Relaxed structures from a DFT study of these cases:
- C in place of one Si atom in the top plane of the Si-terminated NbSi2(10-12) surface
- C in place of one Si atom 0.4 Å below the Si-terminated NbSi2(10-12) surface
- C in place of one Si atom 1.9 Å below the Si-terminated NbSi2(10-12) surface
- C in place of one Si atom 4.1 Å below the Si-terminated NbSi2(10-12) surface

They can include metastable forms, forms that only their symmetry keeps from distorting, and reference structures, such as a clean host or a free molecule. Many lattices were held, and may come from another functional. Learned potentials proposed many of the starting structures, and made any amorphous part.

A slab (1 C, 24 Nb and 51 Si atoms), relaxed in rev-vdW-DF2 with the first 24 atoms held:
76
Lattice="9.6135 0 0 0 10.6258 0 0 0 23.9" pbc="T T F"
Si 1.15 6.619 5.537
Si 5.957 6.619 5.537
Si 3.553 10.208 5.5
Si 8.36 10.208 5.5
Si 2.403 2.51 5.987
Si 7.21 2.51 5.987
Si 3.657 5.579 6.362
Si 8.464 5.579 6.362
Nb 1.202 9.098 6.381
Nb 6.008 9.098 6.381
Nb 0 1.47 6.812
Nb 4.807 1.47 6.812
Nb 1.202 4.468 7.243
Nb 6.008 4.468 7.243
Si 3.657 7.987 7.262
Si 8.464 7.987 7.262
Si 2.403 0.43 7.637
Si 7.21 0.43 7.637
Si 3.553 3.358 8.124
Si 8.36 3.358 8.124
Si 1.15 6.947 8.087
Si 5.957 6.947 8.087
Si 0 9.874 8.573
Si 4.807 9.874 8.573
Si 1.25 2.301 8.933
Si 6.064 2.3 8.903
Nb 3.59 5.832 8.971
Nb 8.401 5.835 8.979
Nb 2.391 8.826 9.418
Nb 7.199 8.824 9.422
Nb 3.602 1.198 9.838
Nb 8.402 1.198 9.845
Si 1.237 4.72 9.822
Si 6.056 4.709 9.823
Si 4.799 7.804 10.216
Si 9.605 7.804 10.228
Si 1.127 0.09 10.737
Si 5.938 0.075 10.733
Si 3.532 3.694 10.663
Si 8.362 3.694 10.692
Si 2.378 6.624 11.148
Si 7.193 6.615 11.159
Nb 6.041 2.552 11.502
Nb 1.188 2.583 11.561
Si 3.647 9.669 11.58
Si 8.457 9.695 11.579
Nb -0.001 5.606 11.978
Nb 4.798 5.611 11.96
Si 3.617 1.45 12.422
Nb 1.181 8.567 12.435
Nb 5.986 8.56 12.429
Si 8.455 1.477 12.466
Si 2.366 4.57 12.79
Si 7.201 4.555 12.828
Si 3.549 7.459 13.284
Si 8.33 7.467 13.281
Si 1.174 0.408 13.368
Si 5.981 0.395 13.369
Si 4.775 3.436 13.413
Si 9.579 3.337 13.797
Nb 3.565 9.935 14.167
Nb 8.389 9.938 14.163
Si 6.025 6.427 14.276
Si 1.203 6.457 14.302
Nb 2.446 2.396 14.532
Nb 7.122 2.352 14.514
Nb 3.646 5.172 14.941
Nb 8.45 5.353 14.922
Si 6.003 8.923 15.036
Si 1.229 8.941 15.076
C 4.583 3.122 15.224
Si 9.612 1.375 15.313
Si 4.849 1.266 15.446
Si 1.128 4.397 15.701
Si 3.821 7.688 15.679
Si 8.765 7.754 15.682

A slab (1 C, 24 Nb and 51 Si atoms), relaxed in rev-vdW-DF2 with the first 24 atoms held:
76
Lattice="9.6135 0 0 0 10.6258 0 0 0 23.9" pbc="T T F"
Si 1.15 6.619 5.537
Si 5.957 6.619 5.537
Si 3.553 10.208 5.5
Si 8.36 10.208 5.5
Si 2.403 2.51 5.987
Si 7.21 2.51 5.987
Si 3.657 5.579 6.362
Si 8.464 5.579 6.362
Nb 1.202 9.098 6.381
Nb 6.008 9.098 6.381
Nb 0 1.47 6.812
Nb 4.807 1.47 6.812
Nb 1.202 4.468 7.243
Nb 6.008 4.468 7.243
Si 3.657 7.987 7.262
Si 8.464 7.987 7.262
Si 2.403 0.43 7.637
Si 7.21 0.43 7.637
Si 3.553 3.358 8.124
Si 8.36 3.358 8.124
Si 1.15 6.947 8.087
Si 5.957 6.947 8.087
Si 0 9.874 8.573
Si 4.807 9.874 8.573
Si 1.254 2.3 8.932
Si 6.057 2.299 8.932
Nb 3.595 5.831 8.975
Nb 8.404 5.83 8.974
Nb 2.39 8.825 9.417
Nb 7.197 8.827 9.414
Nb 3.595 1.195 9.837
Nb 8.401 1.191 9.842
Si 1.249 4.712 9.827
Si 6.05 4.71 9.821
Si 4.789 7.805 10.216
Si 9.603 7.802 10.222
Si 1.132 0.091 10.735
Si 5.938 0.088 10.733
Si 3.56 3.685 10.699
Si 8.387 3.675 10.671
Si 2.379 6.622 11.144
Si 7.186 6.639 11.138
Nb 6.005 2.577 11.548
Nb 1.199 2.581 11.559
Si 3.65 9.697 11.576
Si 8.457 9.688 11.573
Nb 0.002 5.601 11.963
Nb 4.805 5.609 11.957
Si 3.667 1.487 12.443
Nb 1.177 8.563 12.424
Nb 5.978 8.573 12.41
Si 8.457 1.477 12.461
Si 7.199 4.577 12.682
Si 2.39 4.561 12.802
Si 3.522 7.444 13.283
Si 8.316 7.437 13.28
Si 1.194 0.385 13.358
Si 6.01 0.405 13.352
Si 9.61 3.333 13.8
Si 4.865 3.373 13.842
Nb 3.588 9.911 14.162
Nb 8.385 9.899 14.158
Si 5.958 6.379 14.306
Si 1.185 6.46 14.292
Nb 2.402 2.358 14.52
Nb 7.172 2.451 14.527
Nb 8.291 5.238 14.925
Nb 3.641 5.284 14.93
Si 6.047 8.927 15.035
C 6.18 4.426 15.066
Si 1.199 8.921 15.063
Si 0.04 1.318 15.305
Si 4.855 1.324 15.306
Si 1.153 4.413 15.693
Si 3.963 7.707 15.681
Si 8.707 7.684 15.678

A slab (1 C, 24 Nb and 51 Si atoms), relaxed in rev-vdW-DF2 with the first 24 atoms held:
76
Lattice="9.6135 0 0 0 10.6258 0 0 0 23.9" pbc="T T F"
Si 1.15 6.619 5.537
Si 5.957 6.619 5.537
Si 3.553 10.208 5.5
Si 8.36 10.208 5.5
Si 2.403 2.51 5.987
Si 7.21 2.51 5.987
Si 3.657 5.579 6.362
Si 8.464 5.579 6.362
Nb 1.202 9.098 6.381
Nb 6.008 9.098 6.381
Nb 0 1.47 6.812
Nb 4.807 1.47 6.812
Nb 1.202 4.468 7.243
Nb 6.008 4.468 7.243
Si 3.657 7.987 7.262
Si 8.464 7.987 7.262
Si 2.403 0.43 7.637
Si 7.21 0.43 7.637
Si 3.553 3.358 8.124
Si 8.36 3.358 8.124
Si 1.15 6.947 8.087
Si 5.957 6.947 8.087
Si 0 9.874 8.573
Si 4.807 9.874 8.573
Si 1.252 2.311 8.934
Si 6.064 2.308 8.93
Nb 3.594 5.834 8.977
Nb 8.398 5.836 8.974
Nb 2.398 8.815 9.413
Nb 7.196 8.827 9.411
Nb 3.6 1.203 9.827
Nb 8.411 1.205 9.849
Si 1.241 4.721 9.824
Si 6.05 4.725 9.829
Si 4.795 7.802 10.221
Si 9.608 7.799 10.221
Si 1.163 0.094 10.659
Si 5.944 0.107 10.72
Si 3.554 3.698 10.701
Si 8.356 3.694 10.696
Si 2.381 6.617 11.155
Si 7.195 6.627 11.16
Si 8.45 9.682 11.54
Nb 1.216 2.576 11.579
Nb 6.006 2.6 11.574
Si 3.646 9.702 11.565
Nb 4.806 5.615 11.983
Nb 9.611 5.586 11.973
Si 3.681 1.485 12.416
Nb 1.174 8.569 12.406
Nb 6.008 8.585 12.406
Si 8.444 1.48 12.482
Si 2.39 4.584 12.808
Si 7.187 4.583 12.803
Si 0.997 0.431 13.136
Si 5.976 0.406 13.337
Si 3.544 7.497 13.256
Si 8.356 7.464 13.291
Si 4.76 3.344 13.819
Si 9.597 3.356 13.784
Nb 8.384 9.921 14.095
Si 1.188 6.427 14.242
Nb 3.556 9.993 14.169
Si 5.986 6.52 14.322
Nb 2.381 2.202 14.533
Nb 7.135 2.419 14.469
Nb 8.426 5.329 14.947
C 1.551 0.356 14.998
Nb 3.586 5.343 14.957
Si 5.973 8.978 15.039
Si 1.226 9.07 15.05
Si 4.943 1.366 15.351
Si 1.195 4.395 15.692
Si 5.973 4.457 15.709
Si 3.653 7.801 15.678
Si 8.802 7.775 15.702

A slab (1 C, 24 Nb and 51 Si atoms), relaxed in rev-vdW-DF2 with the first 24 atoms held:
76
Lattice="9.6135 0 0 0 10.6258 0 0 0 23.9" pbc="T T F"
Si 1.15 6.619 5.537
Si 5.957 6.619 5.537
Si 3.553 10.208 5.5
Si 8.36 10.208 5.5
Si 2.403 2.51 5.987
Si 7.21 2.51 5.987
Si 3.657 5.579 6.362
Si 8.464 5.579 6.362
Nb 1.202 9.098 6.381
Nb 6.008 9.098 6.381
Nb 0 1.47 6.812
Nb 4.807 1.47 6.812
Nb 1.202 4.468 7.243
Nb 6.008 4.468 7.243
Si 3.657 7.987 7.262
Si 8.464 7.987 7.262
Si 2.403 0.43 7.637
Si 7.21 0.43 7.637
Si 3.553 3.358 8.124
Si 8.36 3.358 8.124
Si 1.15 6.947 8.087
Si 5.957 6.947 8.087
Si 0 9.874 8.573
Si 4.807 9.874 8.573
Si 1.255 2.302 8.932
Si 6.062 2.304 8.928
Nb 3.595 5.832 8.974
Nb 8.401 5.833 8.974
Nb 2.39 8.826 9.417
Nb 7.199 8.825 9.415
Nb 3.597 1.196 9.835
Nb 8.412 1.203 9.823
Si 1.25 4.715 9.826
Si 6.053 4.714 9.827
Si 4.789 7.801 10.218
Si 9.607 7.802 10.219
Si 1.14 0.095 10.742
Si 5.926 0.089 10.722
Si 3.558 3.69 10.693
Si 8.376 3.703 10.678
Si 7.189 6.616 11.146
Si 2.384 6.63 11.153
Nb 1.208 2.584 11.562
Nb 6.025 2.573 11.561
Si 3.643 9.692 11.573
Si 8.444 9.684 11.568
Nb 0.009 5.609 11.96
Nb 4.811 5.606 11.969
Si 3.665 1.488 12.43
Si 8.436 1.524 12.358
Nb 1.153 8.59 12.428
Nb 5.985 8.558 12.41
Si 2.398 4.56 12.784
Si 7.211 4.559 12.782
Si 5.948 0.378 13.32
Si 8.332 7.433 13.266
Si 3.526 7.459 13.278
Si 1.181 0.387 13.48
Si 4.809 3.326 13.792
Si 0.041 3.239 13.863
Nb 8.35 9.947 14.13
Nb 3.557 9.935 14.161
Si 1.177 6.417 14.279
Si 5.993 6.456 14.286
C 9.218 1.255 14.432
Nb 2.453 2.349 14.503
Nb 7.235 2.306 14.493
Nb 3.614 5.294 14.929
Nb 8.416 5.25 14.934
Si 6.005 8.939 15.041
Si 1.256 8.85 15.084
Si 4.872 1.325 15.318
Si 1.206 4.387 15.71
Si 5.982 4.378 15.692
Si 3.948 7.722 15.688
Si 8.742 7.728 15.669

A slab (1 C, 24 Nb and 51 Si atoms), relaxed in rev-vdW-DF2 with the first 24 atoms held:
76
Lattice="9.6135 0 0 0 10.6258 0 0 0 23.9" pbc="T T F"
Si 1.15 6.619 5.537
Si 5.957 6.619 5.537
Si 3.553 10.208 5.5
Si 8.36 10.208 5.5
Si 2.403 2.51 5.987
Si 7.21 2.51 5.987
Si 3.657 5.579 6.362
Si 8.464 5.579 6.362
Nb 1.202 9.098 6.381
Nb 6.008 9.098 6.381
Nb 0 1.47 6.812
Nb 4.807 1.47 6.812
Nb 1.202 4.468 7.243
Nb 6.008 4.468 7.243
Si 3.657 7.987 7.262
Si 8.464 7.987 7.262
Si 2.403 0.43 7.637
Si 7.21 0.43 7.637
Si 3.553 3.358 8.124
Si 8.36 3.358 8.124
Si 1.15 6.947 8.087
Si 5.957 6.947 8.087
Si 0 9.874 8.573
Si 4.807 9.874 8.573
Si 1.252 2.303 8.932
Si 6.048 2.299 8.936
Nb 3.596 5.83 8.975
Nb 8.409 5.832 8.974
Nb 2.389 8.832 9.41
Nb 7.199 8.825 9.414
Nb 3.594 1.192 9.826
Nb 8.401 1.202 9.839
Si 1.247 4.706 9.829
Si 6.057 4.713 9.822
Si 4.785 7.809 10.213
Si 9.602 7.803 10.221
Si 1.132 0.092 10.733
Si 5.94 0.092 10.718
Si 3.605 3.665 10.725
Si 8.353 3.692 10.701
Si 2.37 6.615 11.15
Si 7.195 6.612 11.153
Nb 1.198 2.582 11.547
Nb 6.029 2.55 11.532
Si 3.64 9.72 11.575
Si 8.459 9.696 11.565
Nb 4.802 5.661 11.924
Nb 9.61 5.592 11.977
Si 3.683 1.514 12.433
Si 8.478 1.475 12.447
Nb 1.175 8.569 12.419
Nb 5.974 8.573 12.41
Si 2.45 4.536 12.76
Si 7.103 4.521 12.817
Si 3.526 7.477 13.245
Si 5.982 0.424 13.324
Si 8.333 7.455 13.259
Si 1.228 0.404 13.37
Si -0.001 3.345 13.774
Nb 8.383 9.919 14.148
Nb 3.594 9.922 14.162
Si 5.951 6.447 14.265
Si 1.198 6.465 14.276
Nb 2.506 2.43 14.538
Nb 7.189 2.354 14.509
Nb 3.618 5.174 14.933
Nb 8.395 5.291 14.937
C 4.621 3.229 14.975
Si 6.042 8.864 15.047
Si 1.206 8.915 15.051
Si 4.871 1.342 15.312
Si 0.027 1.364 15.281
Si 1.142 4.427 15.686
Si 5.99 4.397 15.683
Si 3.918 7.683 15.657
Si 8.648 7.734 15.666

A slab (1 C, 24 Nb and 51 Si atoms), relaxed in rev-vdW-DF2 with the first 24 atoms held:
76
Lattice="9.6135 0 0 0 10.6258 0 0 0 23.9" pbc="T T F"
Si 1.15 6.619 5.537
Si 5.957 6.619 5.537
Si 3.553 10.208 5.5
Si 8.36 10.208 5.5
Si 2.403 2.51 5.987
Si 7.21 2.51 5.987
Si 3.657 5.579 6.362
Si 8.464 5.579 6.362
Nb 1.202 9.098 6.381
Nb 6.008 9.098 6.381
Nb 0 1.47 6.812
Nb 4.807 1.47 6.812
Nb 1.202 4.468 7.243
Nb 6.008 4.468 7.243
Si 3.657 7.987 7.262
Si 8.464 7.987 7.262
Si 2.403 0.43 7.637
Si 7.21 0.43 7.637
Si 3.553 3.358 8.124
Si 8.36 3.358 8.124
Si 1.15 6.947 8.087
Si 5.957 6.947 8.087
Si 0 9.874 8.573
Si 4.807 9.874 8.573
Si 1.256 2.322 8.924
Si 6.07 2.297 8.933
Nb 3.587 5.833 8.973
Nb 8.402 5.828 8.961
Nb 2.4 8.821 9.404
Nb 7.19 8.819 9.361
Nb 3.614 1.204 9.839
Nb 8.419 1.203 9.827
Si 1.246 4.714 9.831
Si 6.049 4.72 9.823
Si 4.788 7.81 10.2
Si 9.561 7.825 10.224
Si 1.187 0.128 10.541
Si 3.55 3.699 10.694
Si 8.365 3.706 10.68
Si 6.046 0.058 10.757
Si 2.355 6.647 11.137
Si 7.188 6.675 11.105
Nb 6.009 2.587 11.544
Nb 1.202 2.566 11.576
Si 3.659 9.721 11.56
Nb 0.006 5.609 11.971
Nb 4.809 5.631 11.965
C 0.097 0.221 12.12
Si 3.659 1.502 12.449
Si 8.391 1.62 12.417
Nb 5.923 8.548 12.414
Nb 1.137 8.622 12.387
Si 2.39 4.574 12.781
Si 7.186 4.586 12.777
Si 8.342 7.581 13.099
Si 6.046 0.373 13.323
Si 3.483 7.472 13.264
Si 1.27 0.346 13.712
Si 0.019 3.365 13.795
Si 4.829 3.371 13.793
Nb 8.45 9.968 14.041
Nb 3.616 9.93 14.151
Si 1.191 6.475 14.25
Si 5.991 6.492 14.282
Nb 2.431 2.415 14.542
Nb 7.227 2.366 14.517
Nb 3.61 5.326 14.928
Nb 8.41 5.338 14.9
Si 6.073 8.934 15.027
Si 1.187 8.856 15.056
Si 4.875 1.342 15.268
Si 9.6 1.45 15.392
Si 8.499 7.794 15.567
Si 1.163 4.45 15.704
Si 5.994 4.432 15.691
Si 3.957 7.747 15.675

A slab (1 C, 24 Nb and 51 Si atoms), relaxed in rev-vdW-DF2 with the first 24 atoms held:
76
Lattice="9.6135 0 0 0 10.6258 0 0 0 23.9" pbc="T T F"
Si 1.15 6.619 5.537
Si 5.957 6.619 5.537
Si 3.553 10.208 5.5
Si 8.36 10.208 5.5
Si 2.403 2.51 5.987
Si 7.21 2.51 5.987
Si 3.657 5.579 6.362
Si 8.464 5.579 6.362
Nb 1.202 9.098 6.381
Nb 6.008 9.098 6.381
Nb 0 1.47 6.812
Nb 4.807 1.47 6.812
Nb 1.202 4.468 7.243
Nb 6.008 4.468 7.243
Si 3.657 7.987 7.262
Si 8.464 7.987 7.262
Si 2.403 0.43 7.637
Si 7.21 0.43 7.637
Si 3.553 3.358 8.124
Si 8.36 3.358 8.124
Si 1.15 6.947 8.087
Si 5.957 6.947 8.087
Si 0 9.874 8.573
Si 4.807 9.874 8.573
Si 1.244 2.302 8.92
Si 6.065 2.301 8.924
Nb 3.597 5.832 8.971
Nb 8.4 5.832 8.968
Nb 2.393 8.819 9.418
Nb 7.248 8.865 9.546
Nb 3.588 1.192 9.831
Nb 8.391 1.169 9.845
Si 1.247 4.715 9.811
Si 6.038 4.707 9.817
Si 4.791 7.794 10.212
Si 9.581 7.82 10.229
Si 1.138 0.098 10.695
Si 5.92 0.129 10.721
Si 3.545 3.687 10.684
Si 8.354 3.672 10.669
Si 7.186 6.56 11.143
Si 2.374 6.615 11.15
Nb 1.194 2.583 11.522
Nb 5.996 2.591 11.543
C 8.293 9.532 11.571
Si 3.65 9.681 11.562
Nb 0.003 5.571 11.943
Nb 4.796 5.6 11.96
Nb 6.058 8.586 12.328
Si 3.655 1.475 12.422
Si 8.451 1.493 12.405
Nb 1.115 8.563 12.389
Si 2.384 4.545 12.792
Si 7.189 4.534 12.792
Si 1.197 0.384 13.247
Si 8.324 7.361 13.237
Si 5.945 0.405 13.31
Si 3.497 7.457 13.26
Si 4.787 3.331 13.784
Si 9.599 3.335 13.762
Nb 8.38 9.854 13.812
Nb 3.574 9.919 14.145
Si 1.176 6.473 14.264
Si 5.969 6.462 14.273
Nb 2.378 2.315 14.488
Nb 7.199 2.324 14.494
Nb 3.595 5.3 14.932
Nb 8.398 5.298 14.923
Si 6.07 8.922 14.947
Si 1.147 9.02 15.022
Si 0.02 1.227 15.2
Si 4.849 1.336 15.307
Si 3.886 7.732 15.647
Si 8.747 7.77 15.617
Si 1.157 4.384 15.664
Si 5.975 4.381 15.681
